Relaxed structures from a DFT study of interstitial H in amorphous InGaZnO4

They can include metastable forms and reference structures, such as a clean host or a free molecule. Learned potentials proposed many of the starting structures, and made any amorphous part.

A periodic cell (Ga24HIn24O96Zn24, charge -1), relaxed in r2SCAN:
169
Lattice="12.747 0 0 0 12.747 0 0 0 12.747" pbc="T T T"
In 8.638 1.802 0.109
O 6.767 2.917 0.05
O 2.484 4.419 0.06
O 9.821 3.489 0.23
Zn 0.802 9.196 0.155
In 7.036 10.155 0.162
O 6.791 5.716 0.319
O 10.386 7.009 0.258
O 8.241 12.314 0.28
O 3.864 6.838 0.424
Zn 5.062 2.017 0.49
O 5.978 8.356 0.59
Ga 9.988 11.536 0.562
O 11.314 0.068 0.733
O 9.045 9.667 0.681
In 3.346 11.562 0.651
In 0.367 3.39 0.872
O 0.985 7.246 0.875
O 1.553 12.586 1.105
Zn 3.92 8.636 1.343
O 4.022 0.744 1.515
O 12.679 10.219 1.481
Zn 6.953 7.107 1.695
Zn 3.424 4.129 1.769
Zn 6.76 4.204 1.757
Zn 10.137 3.963 2.032
O 5.098 3.246 2.136
Ga 10.3 6.988 2.071
Zn 12.506 12.134 2.148
O 8.145 1.735 2.188
O 1.941 2.889 2.235
H 0.88 5.143 2.23
O 11.682 2.772 2.33
Ga 2.254 1.067 2.359
O 3.867 10.409 2.426
O 7.008 10.385 2.365
O 9.645 11.48 2.529
In 7.779 12.484 2.494
O 11.143 5.513 2.633
O 8.53 7.309 2.714
O 8.319 4.413 2.909
In 8.937 9.436 2.868
In 1.429 6.699 3.019
O 3.356 7.76 3.032
O 10.888 8.488 2.954
Ga 12.382 9.507 3.141
Zn 5.111 1.587 3.245
O 6.192 6.135 3.254
Ga 5.45 10.651 3.341
O 0.627 0.813 3.417
O 3.167 5.124 3.475
O 5.919 12.447 3.639
Ga 4.459 6.454 3.742
O 3.279 1.456 3.998
Ga 11.987 2.148 4.027
O 1.074 8.71 3.971
O 11.998 11.112 3.957
In 8.386 2.59 4.138
Zn 2.933 9.549 4.148
Ga 7.983 5.892 4.176
In 2.348 3.402 4.479
O 8.376 0.316 4.6
In 10.086 11.767 4.631
In 11.387 5.261 4.68
O 5.099 9.517 4.719
O 10.269 3.336 4.782
O 6.412 2.043 4.854
O 0.48 6.252 4.907
O 8.959 9.874 4.886
Zn 0.424 12.344 4.904
O 0.315 3.417 4.996
O 9.635 6.374 5.018
O 2.362 11.465 4.994
O 11.282 0.808 5.102
Ga 6.647 0.218 5.425
Ga 3.221 0.299 5.432
O 7.56 4.532 5.519
O 4.462 6.919 5.508
O 3.923 3.587 5.866
Zn 5.835 3.587 5.878
O 7.345 7.238 5.878
Ga 5.749 8.232 5.875
In 0.549 7.909 6.114
In 9.469 8.194 6.089
O 11.52 8.942 6.115
O 4.857 12.61 6.077
O 2.209 1.309 6.601
Zn 9.628 3.88 6.638
Zn 3.731 5.522 6.578
O 2.234 9.066 6.621
Zn 1.846 10.901 6.826
O 10.141 11.721 6.751
O 0.182 12.01 6.811
O 11.429 4.927 6.871
Ga 0.217 3.858 6.958
O 1.926 4.574 7.071
Ga 7.291 5.71 7.1
Zn 11.695 10.533 7.119
O 7.131 12.258 7.145
In 10.878 0.919 7.248
O 5.608 4.95 7.392
O 9.271 2.154 7.532
O 12.557 2.175 7.57
O 5.535 8.88 7.569
Ga 8.611 11.341 7.716
In 3.136 2.843 7.83
O 8.406 9.497 7.816
Ga 1.019 0.611 7.98
O 10.14 7.247 8.006
O 8.638 4.8 8.062
In 5.193 12.358 8.093
O 3.459 6.813 8.225
In 3.589 8.917 8.226
O 0.321 7.193 8.276
O 4.734 1.655 8.403
O 2.245 11.934 8.432
Ga 11.579 5.982 8.51
O 6.991 6.799 8.816
Zn 9.98 9.009 8.93
O 0.129 4.509 9.002
O 11.653 9.987 9.022
O 11.92 0.376 9.149
In 1.815 5.736 9.053
In 5.085 5.876 9.223
O 4.627 10.682 9.231
O 1.778 1.816 9.318
In 6.828 8.902 9.312
O 9.4 11.733 9.328
In 8.714 2.873 9.426
O 3.418 4.318 9.396
In 8.906 6.329 9.613
Zn 0.26 8.623 9.69
O 2.131 9.395 9.742
In 12.576 2.531 9.906
O 6.663 3.302 9.939
O 6.069 0.15 10.114
Ga 5.511 1.923 10.051
Ga 2.002 11.237 10.126
Ga 11.317 11.574 10.055
O 10.669 3.127 10.197
O 10.896 5.993 10.286
O 8.837 8.321 10.411
O 5.074 7.868 10.579
Zn 8.089 12.253 10.654
O 6.941 10.46 10.77
O 8.576 1.345 10.867
O 2.082 6.752 10.902
Ga 5.161 11.435 10.867
O 8.6 4.752 10.954
O 0.39 11.538 10.959
Zn 2.485 1.3 11.091
Zn 3.216 8.413 11.143
O 5.258 5.209 11.189
O 3.214 12.169 11.206
Zn 3.605 4.051 11.284
O 4.235 2.186 11.428
Ga 10.507 4.433 11.505
O 12.325 8.425 11.493
Ga 6.919 4.333 11.602
O 10.49 10.893 11.602
O 0.729 1.968 11.89
In 10.238 8.794 11.915
Ga 5.446 6.854 12.208
O 12.254 4.693 12.262
Zn 12.198 6.609 12.291
Zn 0.142 0.114 12.361
Ga 2.201 6.243 12.66
O 2.751 9.552 12.672
O 5.296 11.294 12.68

A periodic cell (Ga24HIn24O96Zn24, charge -1), relaxed in HSE06:
169
Lattice="12.747 0 0 0 12.747 0 0 0 12.747" pbc="T T T"
O 6.763 2.916 0.038
In 8.621 1.809 0.107
O 2.496 4.419 0.058
O 9.808 3.483 0.232
Zn 0.803 9.177 0.166
In 7.02 10.147 0.158
O 6.774 5.708 0.314
O 10.381 7.037 0.271
O 8.24 12.329 0.284
O 3.855 6.851 0.388
Zn 5.047 2.016 0.484
O 5.984 8.348 0.585
Ga 9.975 11.545 0.551
In 3.351 11.555 0.649
O 11.324 0.041 0.739
O 9.03 9.685 0.667
In 0.366 3.351 0.843
O 0.982 7.233 0.874
O 1.573 12.594 1.093
Zn 3.922 8.629 1.338
O 4.028 0.731 1.527
O 12.739 10.211 1.517
Zn 6.76 4.186 1.738
Zn 6.955 7.091 1.692
Zn 3.403 4.13 1.789
Zn 10.151 3.969 2.026
O 5.089 3.24 2.117
Ga 10.294 7 2.079
Zn 12.526 12.117 2.142
O 8.133 1.728 2.183
O 1.924 2.884 2.217
O 11.698 2.778 2.323
H 0.922 5.165 2.274
Ga 2.262 1.072 2.353
O 3.885 10.406 2.427
O 7.009 10.392 2.358
O 9.637 11.479 2.526
In 7.786 12.482 2.492
O 11.128 5.525 2.647
O 8.53 7.327 2.706
O 8.306 4.409 2.91
O 10.887 8.507 2.936
In 8.938 9.445 2.857
In 1.429 6.708 3.045
O 3.355 7.741 3.027
Zn 5.111 1.589 3.245
Ga 12.385 9.505 3.159
O 6.196 6.159 3.274
Ga 5.463 10.649 3.347
O 0.638 0.802 3.408
O 3.192 5.104 3.51
O 5.935 12.443 3.641
Ga 4.461 6.454 3.761
O 3.275 1.473 4.002
Ga 12.02 2.144 4.009
O 1.079 8.708 3.985
O 11.989 11.108 3.964
In 8.394 2.585 4.116
Zn 2.934 9.56 4.119
Ga 7.975 5.885 4.174
In 2.364 3.405 4.506
O 8.384 0.322 4.587
In 10.086 11.773 4.622
In 11.366 5.273 4.687
O 5.111 9.518 4.724
O 6.433 2.053 4.848
O 10.251 3.351 4.777
O 0.446 6.273 4.92
O 8.979 9.872 4.872
Zn 0.426 12.338 4.894
O 0.336 3.405 4.992
O 9.62 6.39 5.008
O 2.378 11.477 5
O 11.28 0.822 5.082
Ga 6.657 0.23 5.415
Ga 3.23 0.313 5.436
O 7.552 4.553 5.53
O 4.461 6.926 5.52
O 3.931 3.578 5.895
Zn 5.844 3.592 5.887
O 7.344 7.257 5.908
Ga 5.745 8.237 5.893
In 0.537 7.909 6.138
In 9.467 8.198 6.08
O 11.515 8.936 6.133
O 4.868 12.641 6.078
O 2.218 1.305 6.611
Zn 9.614 3.881 6.64
Zn 3.741 5.521 6.599
O 2.2 9.066 6.671
O 10.135 11.741 6.737
Zn 1.846 10.912 6.82
O 0.177 12.013 6.796
Ga 0.218 3.857 6.95
O 11.429 4.918 6.866
O 1.925 4.563 7.068
Ga 7.294 5.723 7.109
Zn 11.681 10.546 7.116
O 7.137 12.261 7.132
In 10.885 0.928 7.223
O 5.612 4.973 7.41
O 9.293 2.158 7.551
O 12.557 2.173 7.558
O 5.522 8.868 7.593
Ga 8.616 11.347 7.71
In 3.132 2.838 7.841
O 8.409 9.506 7.812
Ga 1.01 0.606 7.975
O 10.136 7.233 7.998
O 8.631 4.803 8.068
In 5.216 12.374 8.084
O 3.447 6.817 8.242
In 3.581 8.918 8.238
O 0.314 7.18 8.285
O 4.721 1.648 8.423
O 2.208 11.929 8.438
Ga 11.577 5.971 8.506
O 7.001 6.804 8.838
Zn 9.984 8.992 8.916
O 0.13 4.5 8.993
O 11.648 9.986 9.016
O 11.911 0.374 9.125
In 1.809 5.727 9.054
In 5.081 5.906 9.222
O 4.607 10.719 9.204
O 1.766 1.817 9.31
In 6.849 8.892 9.305
O 9.394 11.732 9.322
In 8.73 2.863 9.436
O 3.411 4.324 9.388
In 8.914 6.321 9.614
Zn 0.258 8.622 9.698
O 2.139 9.393 9.757
In 12.57 2.521 9.882
O 6.684 3.275 9.942
Ga 11.313 11.572 10.043
O 6.076 0.144 10.114
Ga 5.517 1.916 10.056
Ga 1.997 11.234 10.127
O 10.678 3.112 10.212
O 10.892 5.967 10.276
O 8.859 8.311 10.406
O 5.068 7.861 10.578
Zn 8.089 12.258 10.648
O 6.925 10.437 10.762
Ga 5.157 11.428 10.848
O 8.586 1.347 10.876
O 2.06 6.734 10.903
O 0.381 11.549 10.941
O 8.603 4.751 10.954
Zn 2.485 1.294 11.073
O 5.275 5.21 11.166
Zn 3.205 8.391 11.157
O 3.206 12.163 11.206
Zn 3.619 4.06 11.275
O 4.234 2.188 11.421
Ga 10.51 4.42 11.508
O 12.309 8.431 11.499
Ga 6.923 4.327 11.588
O 10.486 10.897 11.597
O 0.718 1.964 11.872
In 10.231 8.805 11.916
Ga 5.447 6.851 12.199
O 12.238 4.691 12.296
Zn 12.184 6.614 12.321
Zn 0.144 0.106 12.359
Ga 2.193 6.232 12.662
O 2.753 9.553 12.68
O 5.288 11.281 12.659

A periodic cell (Ga24HIn24O96Zn24, charge -1), relaxed in r2SCAN:
169
Lattice="12.747 0 0 0 12.747 0 0 0 12.747" pbc="T T T"
O 3.759 7.17 0.012
O 6.846 2.907 0.126
In 8.773 1.718 0.156
O 10.13 3.331 0.23
In 7.075 10.152 0.19
O 10.449 6.911 0.273
O 8.304 12.224 0.33
O 6.68 5.676 0.386
Zn 5.056 2.068 0.5
O 6.014 8.336 0.61
Ga 10.144 11.383 0.621
O 11.207 0.212 0.678
O 9.039 9.563 0.714
In 3.312 11.637 0.672
In 12.683 3.133 0.799
O 11.854 10.29 0.987
O 1 6.509 1.088
O 1.402 12.52 1.247
Zn 3.886 8.74 1.273
O 3.879 0.814 1.481
Zn 6.914 7.065 1.745
Zn 3.282 3.996 1.827
Zn 6.701 4.19 1.834
O 1.661 2.928 2.036
Zn 10.025 3.875 2.071
Ga 10.316 6.899 2.087
O 8.259 1.684 2.212
O 5.04 3.214 2.179
Zn 12.27 12.545 2.25
Ga 2.131 1.165 2.36
O 11.489 2.582 2.445
O 7.016 10.371 2.378
O 3.887 10.444 2.478
In 7.809 12.441 2.482
O 11.175 5.383 2.57
O 9.656 11.406 2.569
O 8.526 7.209 2.728
Ga 12.172 9.655 2.696
O 3.563 7.609 2.797
O 1.116 9.057 2.838
In 8.891 9.354 2.883
O 8.312 4.332 2.958
In 1.546 6.997 3.035
O 10.866 8.424 2.963
Zn 5.071 1.583 3.28
O 6.214 5.965 3.289
Ga 5.48 10.62 3.396
O 3.006 5.104 3.493
O 0.6 0.897 3.552
O 5.898 12.468 3.601
Ga 4.473 6.325 3.7
O 12.037 11.176 3.753
Zn 2.543 9.911 3.859
O 3.197 1.587 3.991
Ga 11.904 2.136 4.181
In 8.413 2.492 4.176
Ga 8.019 5.828 4.226
O 8.376 0.241 4.611
In 11.428 5.186 4.629
In 10.101 11.689 4.648
In 2.317 3.495 4.732
O 0.392 6.394 4.674
O 10.276 3.258 4.844
O 6.433 2.028 4.875
O 5.505 9.607 4.855
O 9.026 9.789 4.901
O 0.238 3.465 5.017
O 9.709 6.321 4.972
O 2.32 11.523 5.04
Zn 0.386 12.294 4.955
O 11.289 0.712 5.214
O 2.273 8.407 5.213
Ga 6.622 0.184 5.405
Ga 3.188 0.375 5.412
O 4.481 6.945 5.439
H 3.112 7.909 5.391
O 7.676 4.477 5.617
O 4.043 3.631 5.925
O 7.433 7.165 5.873
Ga 5.864 8.199 5.901
Zn 5.944 3.575 5.958
In 9.578 8.127 6.054
O 11.634 8.929 6.069
O 4.817 12.669 6.067
In 0.545 7.761 6.212
O 2.209 1.38 6.609
Zn 3.843 5.549 6.617
Zn 9.626 3.843 6.674
O 10.191 11.597 6.748
O 11.442 4.949 6.846
O 1.909 4.504 6.909
Zn 2.006 10.827 6.936
O 0.304 11.905 6.867
Ga 0.179 3.817 7.024
O 7.111 12.227 7.112
Ga 7.396 5.714 7.183
Zn 11.787 10.463 7.175
In 10.848 0.801 7.373
O 5.675 5.043 7.423
O 9.279 2.1 7.553
O 12.521 2.114 7.593
O 5.487 8.626 7.639
Ga 8.606 11.34 7.696
In 3.203 2.866 7.858
O 8.373 9.528 7.901
Ga 1.054 0.62 8.009
O 10.147 7.254 7.974
In 3.485 9.099 8.028
O 3.346 6.896 8.128
In 5.186 12.37 8.093
O 8.714 4.768 8.159
O 0.324 7.18 8.264
O 4.816 1.691 8.4
Ga 11.55 5.969 8.484
O 2.308 12.051 8.553
O 7.11 6.841 8.818
O 0.159 4.49 8.939
Zn 9.954 8.976 8.957
In 1.825 5.734 9.057
In 5.099 6.159 9.149
O 11.651 9.931 9.067
O 12.037 0.31 9.22
O 4.759 10.668 9.245
O 9.475 11.932 9.208
O 1.815 1.914 9.323
O 3.482 4.418 9.312
In 6.788 8.96 9.327
In 8.76 2.789 9.461
In 8.923 6.322 9.709
Zn 0.308 8.579 9.757
In 12.602 2.538 9.926
O 2.151 9.398 9.858
O 6.772 3.257 10.015
Ga 11.277 11.541 10.041
O 6.131 0.134 10.104
Ga 5.609 1.888 10.059
O 10.697 3.151 10.152
O 10.934 5.99 10.25
Ga 2.043 11.24 10.187
O 5.147 7.945 10.531
O 8.895 8.305 10.475
O 7.04 10.489 10.82
Zn 8.278 12.152 10.754
O 8.673 1.281 10.926
O 1.874 6.713 10.901
Ga 5.253 11.435 10.884
O 5.425 5.311 11.049
Zn 2.533 1.353 11.076
O 8.672 4.786 11.118
O 0.402 11.364 11.108
Zn 3.854 4.078 11.154
Zn 3.146 8.399 11.221
O 3.209 12.228 11.258
O 4.317 2.183 11.402
Ga 10.564 4.447 11.486
O 10.323 10.912 11.509
O 12.356 8.384 11.557
Ga 6.966 4.325 11.656
O 0.686 1.875 11.859
In 10.288 8.749 11.985
O 12.35 4.617 12.15
Ga 5.498 6.909 12.153
Zn 0.114 0.067 12.387
Zn 12.311 6.567 12.416
Ga 2.262 6.091 12.598
Zn 0.598 9.811 12.563
O 2.899 4.403 12.74
O 2.553 9.709 12.741
O 5.26 11.216 12.694

A periodic cell (Ga24HIn24O96Zn24, charge -1), relaxed in HSE06:
169
Lattice="12.747 0 0 0 12.747 0 0 0 12.747" pbc="T T T"
O 2.946 4.434 0.002
O 3.766 7.189 0.003
O 2.549 9.714 0.011
In 8.74 1.728 0.148
O 6.833 2.915 0.108
O 10.082 3.332 0.222
In 7.072 10.149 0.189
O 10.447 6.943 0.289
O 8.31 12.234 0.327
O 6.667 5.676 0.38
Zn 5.038 2.068 0.496
O 6.029 8.335 0.607
Ga 10.146 11.398 0.618
O 11.221 0.213 0.683
O 9.041 9.581 0.709
In 3.323 11.628 0.674
In 12.677 3.104 0.775
O 11.889 10.332 1.032
O 1.016 6.506 1.097
O 1.423 12.514 1.231
Zn 3.873 8.731 1.291
O 3.89 0.791 1.503
Zn 6.907 7.051 1.749
Zn 3.266 3.984 1.843
Zn 6.692 4.181 1.819
O 1.66 2.893 1.956
Zn 10.027 3.897 2.055
Ga 10.295 6.915 2.097
O 8.227 1.677 2.199
O 5.035 3.2 2.169
Zn 12.303 12.473 2.227
Ga 2.132 1.159 2.351
O 11.496 2.615 2.431
O 7.022 10.381 2.372
O 3.898 10.428 2.491
In 7.817 12.437 2.478
O 11.152 5.405 2.581
O 9.655 11.412 2.571
O 8.514 7.229 2.734
Ga 12.172 9.646 2.722
O 3.539 7.565 2.795
O 1.106 9.034 2.882
In 8.891 9.369 2.876
O 8.299 4.33 2.957
In 1.53 6.983 3.043
O 10.852 8.436 2.961
Zn 5.062 1.576 3.28
O 6.203 5.97 3.301
Ga 5.492 10.617 3.402
O 0.596 0.884 3.524
O 3.009 5.067 3.527
O 5.912 12.462 3.607
Ga 4.461 6.309 3.719
O 12.031 11.161 3.78
Zn 2.544 9.903 3.875
O 3.184 1.605 4
In 8.418 2.484 4.145
Ga 11.918 2.131 4.15
Ga 8.01 5.823 4.227
O 8.384 0.244 4.598
In 11.419 5.171 4.623
In 10.101 11.694 4.646
O 0.377 6.39 4.672
O 10.261 3.254 4.829
In 2.332 3.495 4.801
O 5.533 9.591 4.847
O 6.454 2.034 4.868
O 9.053 9.784 4.893
Zn 0.393 12.299 4.946
O 0.24 3.453 5.003
O 9.706 6.315 4.961
O 2.334 11.537 5.037
O 11.289 0.72 5.193
O 2.265 8.401 5.248
Ga 6.634 0.195 5.398
Ga 3.198 0.386 5.416
O 4.474 6.941 5.448
H 3.097 7.896 5.414
O 7.675 4.491 5.629
O 7.436 7.17 5.881
Ga 5.863 8.193 5.911
O 4.066 3.618 5.974
Zn 5.963 3.574 5.969
In 9.598 8.117 6.026
O 11.64 8.922 6.084
O 4.828 12.691 6.071
In 0.533 7.747 6.209
O 2.219 1.381 6.616
Zn 3.862 5.546 6.648
Zn 9.605 3.845 6.662
O 10.183 11.623 6.749
O 11.444 4.942 6.835
O 1.91 4.473 6.879
Zn 2.026 10.844 6.937
O 0.306 11.908 6.854
Ga 0.177 3.815 7.015
O 7.121 12.246 7.107
Ga 7.404 5.73 7.191
Zn 11.778 10.476 7.169
In 10.858 0.819 7.337
O 5.687 5.069 7.446
O 9.298 2.104 7.566
O 12.523 2.113 7.584
O 5.486 8.616 7.651
Ga 8.606 11.348 7.7
In 3.202 2.854 7.88
O 8.357 9.545 7.905
Ga 1.045 0.614 8.002
O 10.149 7.255 7.95
In 3.487 9.093 8.027
In 5.213 12.382 8.088
O 8.715 4.776 8.16
O 3.347 6.888 8.154
O 0.328 7.171 8.254
O 4.806 1.676 8.43
Ga 11.55 5.967 8.467
O 2.279 12.053 8.562
O 7.126 6.854 8.829
O 0.172 4.487 8.922
Zn 9.944 8.973 8.936
In 1.823 5.738 9.076
O 11.643 9.933 9.058
O 12.012 0.306 9.194
In 5.114 6.188 9.153
O 4.754 10.701 9.229
O 9.455 11.897 9.232
O 1.8 1.911 9.314
O 3.461 4.414 9.308
In 6.8 8.958 9.322
In 8.77 2.789 9.461
In 8.935 6.324 9.702
Zn 0.298 8.589 9.759
In 12.592 2.529 9.899
O 2.15 9.399 9.865
O 6.786 3.246 10.014
Ga 11.257 11.538 10.027
O 6.144 0.132 10.122
Ga 5.62 1.883 10.072
O 10.701 3.143 10.155
O 10.932 5.97 10.223
Ga 2.043 11.238 10.187
O 5.159 7.95 10.53
O 8.919 8.297 10.47
O 7.027 10.47 10.823
Zn 8.245 12.171 10.751
O 8.667 1.296 10.925
O 1.872 6.702 10.914
Ga 5.253 11.428 10.877
O 5.438 5.324 11.033
Zn 2.532 1.346 11.057
Zn 3.87 4.088 11.148
O 8.671 4.806 11.114
O 0.405 11.369 11.098
Zn 3.138 8.406 11.23
O 3.207 12.223 11.261
O 4.315 2.186 11.396
Ga 10.556 4.438 11.483
O 10.363 10.901 11.526
Ga 6.971 4.333 11.645
O 12.346 8.39 11.566
O 0.664 1.878 11.829
In 10.28 8.755 11.982
Ga 5.503 6.92 12.149
O 12.314 4.619 12.183
Zn 0.113 0.069 12.377
Zn 12.304 6.573 12.452
Ga 2.279 6.099 12.609
Zn 0.585 9.83 12.556
O 5.259 11.208 12.684
